Relaxed structures: RbSrCl3

Films of RbSrCl3 with (001) faces were cut to different thicknesses. Each has the bulk's composition, and bare surfaces. The in-plane lattice was held at the bulk's, and all atoms relaxed.

The (001) surface of RbSrCl3 (Pnma), 3.8 Å film, relaxed in r2SCAN:
10
Lattice="8.0074 0 0 0 10.9718 0 0 0 16.0395" pbc="T T F"
Cl 1.485 5.794 6.958
Cl 1.485 10.664 6.958
Rb 0.227 2.743 7.736
Cl 3.587 2.743 7.721
Sr 4.004 0 8.02
Sr 4.004 5.486 8.02
Cl 4.42 8.229 8.318
Rb 7.781 8.229 8.303
Cl 6.523 0.308 9.081
Cl 6.523 5.178 9.081

The (001) surface of RbSrCl3 (Pnma), 3.8 Å film, relaxed in PBEsol:
10
Lattice="7.9175 0 0 0 10.8506 0 0 0 16.0395" pbc="T T F"
Cl 1.46 5.735 6.983
Cl 1.46 10.541 6.983
Rb 0.224 2.713 7.736
Cl 3.541 2.713 7.678
Sr 3.959 0 8.02
Sr 3.959 5.425 8.02
Rb 7.694 8.138 8.304
Cl 4.377 8.138 8.362
Cl 6.458 0.31 9.057
Cl 6.458 5.115 9.057

The (001) surface of RbSrCl3 (Pnma), 11.4 Å film, relaxed in r2SCAN:
30
Lattice="8.0074 0 0 0 10.9718 0 0 0 23.6153" pbc="T T F"
Cl 1.35 5.571 6.774
Cl 1.35 10.887 6.774
Cl 4.484 2.743 7.1
Rb 7.882 2.743 7.624
Rb 7.805 8.229 7.896
Sr 3.822 0.115 8.018
Sr 3.822 5.371 8.018
Cl 4.331 8.229 8.169
Cl 6.388 0.305 9.411
Cl 6.388 5.181 9.411
Cl 2.532 0.499 10.493
Cl 2.532 4.987 10.493
Cl 0.403 8.229 11.109
Rb 3.657 8.229 11.572
Sr 0 0 11.808
Sr 0 5.486 11.808
Rb 4.35 2.743 12.044
Cl 7.604 2.743 12.506
Cl 5.475 5.985 13.122
Cl 5.475 10.473 13.122
Cl 1.619 5.791 14.205
Cl 1.619 10.667 14.205
Cl 3.677 2.743 15.446
Sr 4.186 5.601 15.597
Sr 4.186 10.857 15.597
Rb 0.202 2.743 15.719
Rb 0.125 8.229 15.991
Cl 3.523 8.229 16.516
Cl 6.657 0.085 16.841
Cl 6.657 5.401 16.841

The (001) surface of RbSrCl3 (Pnma), 11.4 Å film, relaxed in PBEsol:
30
Lattice="7.9175 0 0 0 10.8506 0 0 0 23.6153" pbc="T T F"
Cl 1.329 5.507 6.845
Cl 1.329 10.769 6.845
Cl 4.428 2.713 7.137
Rb 7.763 2.713 7.619
Rb 7.72 8.138 7.925
Sr 3.778 0.115 8.076
Sr 3.778 5.31 8.076
Cl 4.32 8.138 8.208
Cl 6.319 0.342 9.438
Cl 6.319 5.083 9.438
Cl 2.522 0.475 10.534
Cl 2.522 4.951 10.534
Cl 0.386 8.138 11.091
Rb 3.583 8.138 11.601
Sr 0 0 11.808
Sr 0 5.425 11.808
Rb 4.334 2.713 12.014
Cl 7.532 2.713 12.525
Cl 5.395 5.9 13.081
Cl 5.395 10.376 13.081
Cl 1.599 5.767 14.177
Cl 1.599 10.509 14.177
Cl 3.598 2.713 15.407
Sr 4.14 5.541 15.54
Sr 4.14 10.735 15.54
Rb 0.198 2.713 15.69
Rb 0.155 8.138 15.997
Cl 3.489 8.138 16.478
Cl 6.588 0.081 16.77
Cl 6.588 5.344 16.77

The (001) surface of RbSrCl3 (Pnma), 11.4 Å film, relaxed in HSE06:
30
Lattice="8.0167 0 0 0 11.0335 0 0 0 23.6153" pbc="T T F"
Cl 1.383 5.593 6.733
Cl 1.383 10.958 6.733
Cl 4.483 2.758 7.09
Rb 7.88 2.758 7.548
Rb 7.857 8.275 7.849
Sr 3.833 0.119 8.01
Sr 3.833 5.398 8.01
Cl 4.349 8.275 8.109
Cl 6.406 0.303 9.393
Cl 6.406 5.214 9.393
Cl 2.533 0.5 10.482
Cl 2.533 5.016 10.482
Cl 0.415 8.275 11.108
Rb 3.688 8.275 11.554
Sr 0 0 11.808
Sr 0 5.517 11.808
Rb 4.328 2.758 12.062
Cl 7.602 2.758 12.508
Cl 5.483 6.017 13.133
Cl 5.483 10.533 13.133
Cl 1.611 5.82 14.222
Cl 1.611 10.731 14.222
Cl 3.668 2.758 15.506
Sr 4.184 5.635 15.605
Sr 4.184 10.915 15.605
Rb 0.159 2.758 15.767
Rb 0.137 8.275 16.068
Cl 3.533 8.275 16.525
Cl 6.634 0.076 16.883
Cl 6.634 5.441 16.883

The (001) surface of RbSrCl3 (Pnma), 15.2 Å film, relaxed in r2SCAN:
40
Lattice="8.0074 0 0 0 10.9718 0 0 0 27.4032" pbc="T T F"
Cl 1.318 5.564 6.777
Cl 1.318 10.894 6.777
Cl 4.41 2.743 7.112
Rb 7.837 2.743 7.553
Rb 7.783 8.229 7.807
Sr 3.797 0.091 8.021
Sr 3.797 5.395 8.021
Cl 4.399 8.229 8.064
Cl 6.333 0.43 9.454
Cl 6.333 5.056 9.454
Cl 2.578 0.44 10.524
Cl 2.578 5.046 10.524
Cl 0.358 8.229 10.975
Rb 4.606 2.743 11.696
Sr 0.011 5.501 11.778
Sr 0.011 10.956 11.778
Rb 3.556 8.229 11.866
Cl 7.781 2.743 12.528
Cl 5.635 6.094 13.294
Cl 5.635 10.364 13.294
Cl 1.631 6.094 14.11
Cl 1.631 10.364 14.11
Cl 3.777 2.743 14.875
Rb 7.559 8.229 15.537
Sr 4.015 5.501 15.626
Sr 4.015 10.956 15.626
Rb 0.602 2.743 15.708
Cl 4.361 8.229 16.428
Cl 6.582 0.44 16.879
Cl 6.582 5.046 16.879
Cl 2.33 0.43 17.949
Cl 2.33 5.056 17.949
Cl 0.395 8.229 19.339
Sr 7.801 0.091 19.382
Sr 7.801 5.395 19.382
Rb 3.779 8.229 19.596
Rb 3.834 2.743 19.851
Cl 0.406 2.743 20.291
Cl 5.321 5.564 20.626
Cl 5.321 10.894 20.626

The (001) surface of RbSrCl3 (Pnma), 15.2 Å film, relaxed in PBEsol:
40
Lattice="7.9175 0 0 0 10.8506 0 0 0 27.4032" pbc="T T F"
Cl 1.287 5.483 6.863
Cl 1.287 10.793 6.863
Cl 4.368 2.713 7.166
Rb 7.712 2.713 7.595
Rb 7.714 8.138 7.841
Cl 4.4 8.138 7.96
Sr 3.756 0.083 8.069
Sr 3.756 5.342 8.069
Cl 6.247 0.444 9.509
Cl 6.247 4.981 9.509
Cl 2.57 0.399 10.563
Cl 2.57 5.026 10.563
Cl 0.353 8.138 10.984
Rb 4.546 2.713 11.706
Sr 0.013 5.439 11.788
Sr 0.013 10.837 11.788
Rb 3.481 8.138 11.963
Cl 7.683 2.713 12.551
Cl 5.585 6.043 13.314
Cl 5.585 10.233 13.314
Cl 1.627 6.043 14.09
Cl 1.627 10.233 14.09
Cl 3.724 2.713 14.853
Rb 7.44 8.138 15.44
Sr 3.971 5.439 15.615
Sr 3.971 10.837 15.615
Rb 0.587 2.713 15.698
Cl 4.312 8.138 16.419
Cl 6.529 0.399 16.84
Cl 6.529 5.026 16.84
Cl 2.289 0.444 17.894
Cl 2.289 4.981 17.894
Sr 7.715 0.083 19.335
Sr 7.715 5.342 19.335
Cl 0.441 8.138 19.443
Rb 3.756 8.138 19.562
Rb 3.753 2.713 19.808
Cl 0.409 2.713 20.238
Cl 5.246 5.483 20.54
Cl 5.246 10.793 20.54

The (001) surface of RbSrCl3 (Pnma), 15.2 Å film, relaxed in HSE06:
40
Lattice="8.0167 0 0 0 11.0335 0 0 0 27.4032" pbc="T T F"
Cl 1.341 5.585 6.732
Cl 1.341 10.965 6.732
Cl 4.414 2.758 7.09
Rb 7.839 2.758 7.497
Rb 7.831 8.275 7.745
Sr 3.806 0.09 7.997
Sr 3.806 5.426 7.997
Cl 4.422 8.275 7.966
Cl 6.334 0.432 9.439
Cl 6.334 5.085 9.439
Cl 2.568 0.439 10.492
Cl 2.568 5.078 10.492
Cl 0.359 8.275 10.956
Rb 4.569 2.758 11.71
Sr 0.004 5.535 11.761
Sr 0.004 11.015 11.761
Rb 3.564 8.275 11.877
Cl 7.771 2.758 12.495
Cl 5.646 6.125 13.306
Cl 5.646 10.425 13.306
Cl 1.637 6.125 14.097
Cl 1.637 10.425 14.097
Cl 3.763 2.758 14.908
Rb 7.572 8.275 15.527
Sr 4.013 5.535 15.643
Sr 4.013 11.015 15.643
Rb 0.56 2.758 15.693
Cl 4.368 8.275 16.447
Cl 6.576 0.439 16.911
Cl 6.576 5.078 16.911
Cl 2.326 0.432 17.964
Cl 2.326 5.085 17.964
Sr 7.815 0.09 19.407
Sr 7.815 5.426 19.407
Cl 0.414 8.275 19.437
Rb 3.823 8.275 19.658
Rb 3.831 2.758 19.907
Cl 0.405 2.758 20.313
Cl 5.349 5.585 20.671
Cl 5.349 10.965 20.671
